Relaxed structures: I4/mcm TiSb2(110) on C2/c SrSiO3(10-1)

7 cells of TiSb2(110) on 2 of SrSiO3(10-1), with [3-3-1] along [010]; the film is strained by −0.1% and −2.4% in the plane and +0.8% along its normal. The learned potential PET-MAD placed the film on the substrate, for up to three pairs of terminations. DFT then relaxed up to 6 Å on each side of the interface, with the rest of the substrate held and the rest of the film rigid, and the same atoms of each slab alone.

The strained slab of I4/mcm TiSb2(110) alone (84 Sb and 42 Ti atoms), relaxed in r2SCAN+rVV10:
126
Lattice="-14.2388 0 0 -7.1194 -13.0894 0 0 0 25.92" pbc="T T F"
Sb -18.508 -12.819 6.507
Sb -12.371 -11.538 6.508
Sb -9.351 -10.95 6.507
Sb -17.459 -9.666 6.507
Sb -14.437 -9.087 6.508
Sb -8.307 -7.791 6.507
Sb -5.286 -7.206 6.508
Sb -13.392 -5.926 6.506
Sb -10.372 -5.337 6.508
Sb -4.237 -4.055 6.507
Sb -15.454 -3.472 6.507
Sb -9.324 -2.186 6.507
Sb -6.303 -1.6 6.507
Sb -14.409 -0.315 6.507
Sb -15.432 -12.206 7.905
Sb -6.28 -10.338 7.906
Sb -11.365 -8.467 7.905
Sb -16.45 -6.6 7.906
Sb -7.297 -4.73 7.905
Sb -12.382 -2.859 7.905
Sb -3.229 -0.989 7.905
Ti -17.974 -11.253 8.942
Ti -8.82 -9.382 8.941
Ti -13.905 -7.513 8.942
Ti -4.751 -5.643 8.942
Ti -9.837 -3.773 8.942
Ti -14.922 -1.903 8.942
Ti -5.769 -0.033 8.943
Ti -8.323 -12.189 8.966
Ti -13.408 -10.32 8.966
Ti -18.494 -8.45 8.966
Ti -9.34 -6.579 8.966
Ti -14.425 -4.71 8.966
Ti -5.271 -2.84 8.966
Ti -10.357 -0.97 8.966
Sb -10.86 -11.247 9.786
Sb -15.946 -9.376 9.786
Sb -6.792 -7.507 9.786
Sb -11.878 -5.638 9.786
Sb -2.724 -3.767 9.786
Sb -7.809 -1.897 9.785
Sb -12.895 -0.028 9.786
Sb -16.836 -12.462 11.305
Sb -14.041 -11.909 11.305
Sb -7.682 -10.592 11.306
Sb -19.127 -10.039 11.305
Sb -12.768 -8.722 11.306
Sb -9.973 -8.169 11.305
Sb -17.853 -6.852 11.306
Sb -15.059 -6.299 11.305
Sb -8.699 -4.982 11.306
Sb -5.905 -4.429 11.305
Sb -13.785 -3.112 11.306
Sb -10.99 -2.56 11.305
Sb -4.631 -1.242 11.306
Sb -1.837 -0.689 11.305
Sb -10.864 -11.25 12.731
Sb -15.949 -9.38 12.731
Sb -6.796 -7.51 12.731
Sb -11.881 -5.64 12.731
Sb -2.727 -3.77 12.731
Sb -7.813 -1.9 12.731
Sb -12.898 -0.03 12.731
Ti -8.321 -12.185 13.665
Ti -17.982 -11.25 13.678
Ti -13.406 -10.315 13.665
Ti -8.829 -9.38 13.678
Ti -18.492 -8.445 13.665
Ti -13.914 -7.51 13.678
Ti -9.338 -6.575 13.665
Ti -4.761 -5.64 13.678
Ti -14.423 -4.705 13.665
Ti -9.846 -3.771 13.678
Ti -5.27 -2.835 13.665
Ti -14.931 -1.901 13.678
Ti -10.355 -0.966 13.665
Ti -5.778 -0.031 13.678
Sb -15.44 -12.187 14.618
Sb -6.287 -10.317 14.618
Sb -11.372 -8.447 14.618
Sb -16.457 -6.578 14.618
Sb -7.304 -4.708 14.618
Sb -12.389 -2.838 14.618
Sb -3.236 -0.968 14.618
Sb -18.623 -12.844 16.018
Sb -12.256 -11.523 16.017
Sb -9.47 -10.974 16.018
Sb -17.341 -9.653 16.017
Sb -14.555 -9.104 16.018
Sb -8.188 -7.783 16.017
Sb -5.401 -7.234 16.018
Sb -13.273 -5.913 16.017
Sb -10.487 -5.364 16.018
Sb -4.119 -4.043 16.017
Sb -15.572 -3.494 16.018
Sb -9.205 -2.173 16.017
Sb -6.418 -1.624 16.018
Sb -14.29 -0.303 16.017
Sb -15.439 -12.19 17.828
Sb -6.285 -10.32 17.828
Sb -11.371 -8.45 17.828
Sb -16.456 -6.581 17.828
Sb -7.302 -4.711 17.828
Sb -12.388 -2.841 17.828
Sb -3.234 -0.971 17.828
Ti -8.318 -12.194 18.333
Ti -17.982 -11.259 18.302
Ti -13.403 -10.324 18.333
Ti -8.829 -9.389 18.302
Ti -18.489 -8.454 18.333
Ti -13.914 -7.519 18.302
Ti -9.335 -6.584 18.333
Ti -4.761 -5.649 18.302
Ti -14.42 -4.714 18.333
Ti -9.846 -3.779 18.302
Ti -5.267 -2.844 18.333
Ti -14.931 -1.909 18.302
Ti -10.352 -0.974 18.333
Ti -5.778 -0.039 18.302
Sb -10.863 -11.269 19.369
Sb -15.949 -9.399 19.369
Sb -6.795 -7.529 19.369
Sb -11.88 -5.659 19.369
Sb -2.727 -3.789 19.369
Sb -7.812 -1.919 19.369
Sb -12.898 -0.049 19.369
